Relaxed structures: Fm-3m BaF2(111) on Pm-3m SrTiO3(110)

5 cells of BaF2(111) on 4 of SrTiO3(110), with [1-21] along [001]; the film is strained by +3.5% and +1.4% in the plane and −1.9% along its normal. The learned potential PET-MAD placed the film on the substrate, for up to three pairs of terminations. DFT then relaxed up to 6 Å on each side of the interface, with the rest of the substrate held and the rest of the film rigid, and the same atoms of each slab alone.

The strained slab of Fm-3m BaF2(111) alone (30 Ba and 60 F atoms), relaxed in r2SCAN+rVV10:
90
Lattice="-7.804 0 0 -3.902 -11.0365 0 0 0 32" pbc="T T F"
F -9.391 -9.153 6.539
F -5.485 -6.944 6.539
F -9.394 -4.737 6.537
F -5.488 -2.531 6.541
F -1.586 -0.324 6.538
Ba -4.186 -9.153 7.288
Ba -8.091 -6.946 7.288
Ba -4.189 -4.739 7.286
Ba -8.093 -2.531 7.287
Ba -4.19 -0.323 7.288
F -6.782 -9.152 8.139
F -2.877 -6.947 8.139
F -6.783 -4.74 8.136
F -2.878 -2.528 8.139
F -6.781 -0.322 8.14
F -4.194 -9.148 9.9
F -8.094 -6.94 9.901
F -4.194 -4.733 9.899
F -8.095 -2.526 9.899
F -4.195 -0.319 9.901
Ba -6.788 -9.147 10.761
Ba -2.886 -6.941 10.762
Ba -6.789 -4.735 10.76
Ba -2.887 -2.525 10.761
Ba -6.79 -0.321 10.762
F -9.379 -9.148 11.615
F -5.477 -6.941 11.615
F -9.379 -4.733 11.615
F -5.477 -2.526 11.615
F -1.575 -0.319 11.615
F -6.792 -9.146 13.416
F -2.89 -6.939 13.416
F -6.792 -4.732 13.416
F -2.89 -2.525 13.416
F -6.792 -0.317 13.416
Ba -9.386 -9.147 14.258
Ba -5.484 -6.94 14.258
Ba -9.386 -4.733 14.258
Ba -5.483 -2.525 14.258
Ba -1.582 -0.318 14.258
F -4.176 -9.148 15.1
F -8.078 -6.941 15.1
F -4.176 -4.733 15.1
F -8.078 -2.526 15.1
F -4.176 -0.319 15.1
F -9.393 -9.146 16.9
F -5.491 -6.939 16.9
F -9.393 -4.732 16.9
F -5.491 -2.525 16.9
F -1.589 -0.317 16.9
Ba -4.183 -9.147 17.743
Ba -8.085 -6.94 17.743
Ba -4.183 -4.733 17.743
Ba -8.085 -2.525 17.743
Ba -4.183 -0.318 17.743
F -6.777 -9.148 18.584
F -2.875 -6.941 18.584
F -6.777 -4.733 18.584
F -2.875 -2.526 18.584
F -6.777 -0.319 18.584
F -4.191 -9.146 20.385
F -8.092 -6.939 20.385
F -4.191 -4.732 20.385
F -8.092 -2.525 20.385
F -4.191 -0.317 20.385
Ba -6.789 -9.147 21.24
Ba -2.887 -6.94 21.24
Ba -6.789 -4.732 21.24
Ba -2.887 -2.525 21.24
Ba -6.789 -0.318 21.24
F -9.376 -9.145 22.1
F -5.474 -6.938 22.1
F -9.376 -4.731 22.1
F -5.474 -2.523 22.1
F -1.572 -0.316 22.1
F -6.789 -9.148 23.861
F -2.887 -6.94 23.861
F -6.789 -4.733 23.861
F -2.887 -2.526 23.861
F -6.789 -0.318 23.861
Ba -9.385 -9.149 24.714
Ba -5.483 -6.942 24.714
Ba -9.385 -4.735 24.714
Ba -5.483 -2.528 24.714
Ba -1.581 -0.32 24.714
F -4.178 -9.145 25.463
F -8.08 -6.938 25.463
F -4.178 -4.731 25.463
F -8.08 -2.523 25.463
F -4.178 -0.316 25.463
